Relaxed structures: R-3m SrCN2(11-20) on Ibam Ba2ZnAs2(110)

3 cells of SrCN2(11-20) on 2 of Ba2ZnAs2(110), with [2-201] along [001]; the film is strained by −0.7% and −3.9% in the plane and +1.9% along its normal. The learned potential PET-MAD placed the film on the substrate, for up to three pairs of terminations. DFT then relaxed up to 6 Å on each side of the interface, with the rest of the substrate held and the rest of the film rigid, and the same atoms of each slab alone.

The interface (32 As, 32 Ba, 30 C, 60 N, 30 Sr and 16 Zn atoms), relaxed in r2SCAN+rVV10:
200
Lattice="6.543 0 0 0 15.0958 0 0 0 57.6" pbc="T T F"
Ba 6.538 1.226 7.208
Ba 3.267 8.774 7.208
As 3.27 1.229 7.877
As 6.541 8.777 7.877
Ba 3.269 4.401 8.747
Ba 6.541 11.948 8.747
As 6.539 3.68 9.182
As 3.268 11.228 9.182
Zn 1.689 1.819 9.798
Zn 4.849 1.82 9.802
Zn 1.578 9.368 9.802
Zn 4.96 9.367 9.798
As 3.271 7.455 10.263
As 6.542 15.003 10.263
Ba 6.54 6.683 10.633
Ba 3.269 14.231 10.633
As 3.269 2.52 11.649
As 6.541 10.068 11.649
Ba 0 2.568 12.448
Ba 3.272 10.116 12.448
Ba 3.272 5.565 13.136
Ba 0 13.113 13.136
As 0 5.617 13.963
As 3.272 13.165 13.963
Ba 3.272 1.344 14.84
Ba 0 8.892 14.84
As 0 0.643 15.28
As 3.272 8.191 15.28
Zn 1.636 6.272 15.854
Zn 4.907 6.272 15.854
Zn 1.636 13.82 15.854
Zn 4.907 13.82 15.854
As 3.272 4.354 16.429
As 0 11.902 16.429
Ba 0 3.653 16.869
Ba 3.272 11.201 16.869
As 0 6.928 17.746
As 3.272 14.476 17.746
Ba 3.272 6.98 18.573
Ba 0 14.528 18.573
Ba 3.272 2.429 19.26
Ba 0 9.977 19.26
As 0 2.481 20.087
As 3.272 10.029 20.087
Ba 0 5.755 20.964
Ba 3.272 13.303 20.964
As 3.272 5.054 21.405
As 0 12.602 21.405
Zn 1.636 3.136 21.979
Zn 4.907 3.136 21.979
Zn 1.636 10.684 21.979
Zn 4.907 10.684 21.979
As 3.272 1.218 22.553
As 0 8.766 22.553
Ba 0 0.517 22.994
Ba 3.272 8.065 22.994
As 0 3.791 23.871
As 3.272 11.339 23.871
Ba 3.272 3.844 24.697
Ba 0 11.392 24.697
Ba 0 6.84 25.385
Ba 3.272 14.388 25.385
As 0.048 14.463 26.185
As 3.237 6.759 26.315
Ba 3.234 10.157 27.067
Ba 0.058 2.798 27.294
As 6.466 9.428 27.304
As 3.316 1.962 27.608
Zn 4.954 0.04 28.016
Zn 1.668 0.058 28.018
Zn 4.82 7.462 28.105
Zn 1.647 7.488 28.19
As 3.356 13.117 28.633
As 0.042 5.768 29.1
Ba 0.097 12.571 29.11
Ba 3.497 4.876 29.694
As 0.028 0.604 29.887
As 3.112 8.588 29.958
Ba 6.277 8.941 30.399
Ba 3.264 0.365 30.73
N 3.794 3.012 31.893
Sr 3.51 11.694 31.911
N 5.999 11.151 32.006
C 0.359 11.981 32.185
Sr 6.259 2.435 32.274
N 1.26 12.795 32.3
N 4.056 5.948 32.389
Sr 1.78 7.002 32.383
C 2.902 2.437 32.518
C 4.949 6.771 32.555
N 5.845 7.593 32.727
N 2.037 1.788 33.089
N 3.959 13.817 33.594
C 4.785 14.709 33.813
N 5.603 0.513 34.024
Sr 1.491 14.6 34.14
N 3.54 10.51 34.232
N 1.395 5.402 34.317
N 1.858 8.722 34.292
C 2.7 9.614 34.27
Sr 5.949 9.577 34.27
Sr 3.715 4.404 34.357
C 0.486 4.587 34.41
N 6.135 3.755 34.483
C 0.53 12.108 36.227
Sr 3.806 12.15 36.192
N 1.389 12.985 36.196
N 1.797 1.031 36.259
C 2.641 1.919 36.315
Sr 5.928 1.956 36.256
N 4.005 6.155 36.251
Sr 1.572 7.056 36.287
C 4.841 7.054 36.261
N 5.675 7.956 36.281
N 6.206 11.238 36.26
N 3.491 2.803 36.375
N 5.734 0.364 38.268
N 6.175 3.66 38.268
C 0.503 4.528 38.267
Sr 3.775 4.529 38.267
N 1.373 5.396 38.268
N 1.813 8.692 38.268
C 2.684 9.56 38.267
Sr 5.956 9.561 38.267
N 3.554 10.428 38.268
N 3.994 13.724 38.268
Sr 1.594 14.593 38.267
C 4.865 14.592 38.267
N 1.813 1.144 40.282
C 2.684 2.012 40.28
Sr 5.956 2.013 40.281
N 3.554 2.881 40.281
N 3.994 6.176 40.282
Sr 1.594 7.045 40.281
C 4.865 7.044 40.28
N 5.734 7.912 40.281
N 6.175 11.208 40.282
C 0.503 12.076 40.28
Sr 3.775 12.077 40.281
N 1.373 12.944 40.281
N 5.734 0.364 42.295
N 6.175 3.66 42.295
C 0.503 4.528 42.294
Sr 3.775 4.529 42.294
N 1.373 5.396 42.295
N 1.813 8.692 42.295
C 2.684 9.56 42.294
Sr 5.956 9.561 42.294
N 3.554 10.428 42.295
N 3.994 13.724 42.295
Sr 1.594 14.593 42.294
C 4.865 14.592 42.294
N 1.813 1.144 44.309
C 2.684 2.012 44.307
Sr 5.956 2.013 44.308
N 3.554 2.881 44.308
N 3.994 6.176 44.309
Sr 1.594 7.045 44.308
C 4.865 7.044 44.307
N 5.734 7.912 44.308
N 6.175 11.208 44.309
C 0.503 12.076 44.307
Sr 3.775 12.077 44.308
N 1.373 12.944 44.308
Sr 3.778 4.531 46.298
Sr 5.959 9.563 46.298
Sr 1.597 14.595 46.298
N 5.702 0.39 46.351
N 6.207 3.628 46.353
C 0.502 4.524 46.355
N 1.34 5.422 46.351
N 1.845 8.66 46.353
C 2.683 9.556 46.355
N 3.521 10.454 46.351
N 4.026 13.692 46.353
C 4.864 14.588 46.355
N 1.858 1.133 48.317
C 2.692 2.028 48.327
N 3.527 2.922 48.345
N 4.039 6.165 48.317
C 4.873 7.06 48.327
N 5.708 7.954 48.345
N 6.22 11.197 48.317
C 0.512 12.092 48.327
N 1.346 12.986 48.345
Sr 5.956 2.006 48.428
Sr 1.594 7.038 48.428
Sr 3.775 12.07 48.428
Sr 3.808 4.557 50.218
Sr 5.989 9.589 50.218
Sr 1.627 14.621 50.218
N 5.84 0.244 50.304
N 6.107 3.741 50.318
C 0.522 4.507 50.324
N 1.478 5.276 50.304
N 1.745 8.773 50.318
C 2.703 9.539 50.324
N 3.659 10.308 50.304
N 3.926 13.805 50.318
C 4.884 14.571 50.324

The strained slab of R-3m SrCN2(11-20) alone (30 C, 60 N and 30 Sr atoms), relaxed in r2SCAN+rVV10:
120
Lattice="6.543 0 0 0 15.0958 0 0 0 32" pbc="T T F"
N 1.77 1.207 7.009
C 2.725 1.979 7.008
N 3.681 2.752 7.011
N 3.951 6.239 7.009
C 4.907 7.011 7.008
N 5.862 7.784 7.011
N 6.132 11.271 7.009
C 0.545 12.043 7.008
N 1.5 12.816 7.011
Sr 6.006 2.013 7.06
Sr 1.644 7.045 7.06
Sr 3.825 12.077 7.06
N 5.727 0.388 8.939
Sr 3.8 4.501 8.879
N 1.365 5.42 8.939
Sr 5.981 9.533 8.879
N 3.546 10.452 8.939
Sr 1.619 14.565 8.879
N 6.247 3.615 8.964
C 0.534 4.518 8.953
N 1.885 8.647 8.964
C 2.715 9.55 8.953
N 4.066 13.679 8.964
C 4.896 14.582 8.953
N 1.863 1.091 10.956
C 2.705 1.987 10.956
Sr 5.977 1.989 10.988
N 3.547 2.883 10.956
N 4.044 6.122 10.956
Sr 1.615 7.021 10.988
C 4.886 7.019 10.956
N 5.728 7.915 10.956
N 6.225 11.155 10.956
C 0.524 12.051 10.956
Sr 3.796 12.053 10.988
N 1.366 12.947 10.956
N 5.755 0.34 12.98
N 6.195 3.635 12.98
C 0.523 4.503 12.979
Sr 3.795 4.505 12.979
N 1.393 5.372 12.98
N 1.833 8.667 12.98
C 2.704 9.535 12.979
Sr 5.976 9.536 12.979
N 3.574 10.404 12.98
N 4.014 13.699 12.98
Sr 1.614 14.568 12.979
C 4.885 14.567 12.979
N 1.833 1.119 14.994
C 2.704 1.987 14.992
Sr 5.976 1.988 14.993
N 3.574 2.856 14.993
N 4.014 6.151 14.994
Sr 1.614 7.02 14.993
C 4.885 7.019 14.992
N 5.755 7.888 14.993
N 6.195 11.183 14.994
C 0.523 12.051 14.992
Sr 3.795 12.052 14.993
N 1.393 12.92 14.993
N 5.755 0.34 17.007
N 6.195 3.635 17.008
C 0.523 4.503 17.006
Sr 3.795 4.505 17.006
N 1.393 5.372 17.007
N 1.833 8.667 17.008
C 2.704 9.535 17.006
Sr 5.976 9.536 17.006
N 3.574 10.404 17.007
N 4.014 13.699 17.008
Sr 1.614 14.568 17.006
C 4.885 14.567 17.006
N 1.833 1.119 19.021
C 2.704 1.987 19.02
Sr 5.976 1.988 19.02
N 3.574 2.856 19.02
N 4.014 6.151 19.021
Sr 1.614 7.02 19.02
C 4.885 7.019 19.02
N 5.755 7.888 19.02
N 6.195 11.183 19.021
C 0.523 12.051 19.02
Sr 3.795 12.052 19.02
N 1.393 12.92 19.02
Sr 3.798 4.506 21.01
Sr 5.979 9.538 21.01
Sr 1.617 14.57 21.01
N 5.722 0.365 21.063
N 6.227 3.603 21.065
C 0.522 4.5 21.068
N 1.36 5.397 21.063
N 1.865 8.635 21.065
C 2.703 9.532 21.068
N 3.541 10.429 21.063
N 4.046 13.667 21.065
C 4.884 14.563 21.068
N 1.879 1.108 23.029
C 2.713 2.003 23.039
N 4.06 6.14 23.029
C 4.894 7.035 23.039
N 6.241 11.172 23.029
C 0.532 12.067 23.039
Sr 5.976 1.981 23.14
N 3.548 2.898 23.057
Sr 1.614 7.013 23.14
N 5.729 7.93 23.057
Sr 3.795 12.045 23.14
N 1.367 12.962 23.057
Sr 3.829 4.532 24.93
Sr 6.01 9.564 24.93
Sr 1.648 14.596 24.93
N 5.86 0.22 25.016
N 6.127 3.717 25.03
C 0.543 4.483 25.036
N 1.498 5.251 25.016
N 1.765 8.749 25.03
C 2.724 9.514 25.036
N 3.679 10.283 25.016
N 3.946 13.78 25.03
C 4.905 14.546 25.036
